Relaxed structures: I4/mmm In(110) on Fm-3m CdO(100)

1 cell of In(110) on 1 of CdO(100), with [1-1-1] along [011]; the film is strained by +0.6% and −0.3% in the plane and −0.1% along its normal. The learned potential PET-MAD placed the film on the substrate, for up to three pairs of terminations. DFT then relaxed up to 6 Å on each side of the interface, with the rest of the substrate held and the rest of the film rigid, and the same atoms of each slab alone.

The interface (Cd10In5O10), relaxed in r2SCAN+rVV10:
25
Lattice="3.3274 0 0 0 3.3274 0 0 0 46.08" pbc="T T F"
Cd 1.665 1.662 6.598
O 0 3.326 6.59
O 1.66 1.662 8.934
Cd 3.325 3.325 8.921
O 0 0 11.262
Cd 1.664 1.664 11.262
Cd 0 0 13.614
O 1.664 1.664 13.614
O 0 0 15.967
Cd 1.664 1.664 15.967
Cd 0 0 18.32
O 1.664 1.664 18.32
O 0 0 20.673
Cd 1.664 1.664 20.673
Cd 0 0 23.026
O 1.664 1.664 23.026
Cd 1.664 1.663 25.331
O 0 3.327 25.409
Cd 0 3.327 27.68
O 1.664 1.663 27.772
In 1.666 1.665 30.164
In 0.009 0.007 32.861
In 1.674 1.67 35.393
In 0.011 0.002 37.727
In 1.675 1.669 40.061

The strained slab of I4/mmm In(110) alone (In5), relaxed in r2SCAN+rVV10:
5
Lattice="3.3274 0 0 0 3.3274 0 0 0 22.4" pbc="T T F"
In 1.674 1.662 6.366
In 0.008 0.004 8.818
In 1.665 1.684 11.198
In 0.002 0.015 13.531
In 1.666 1.683 15.865
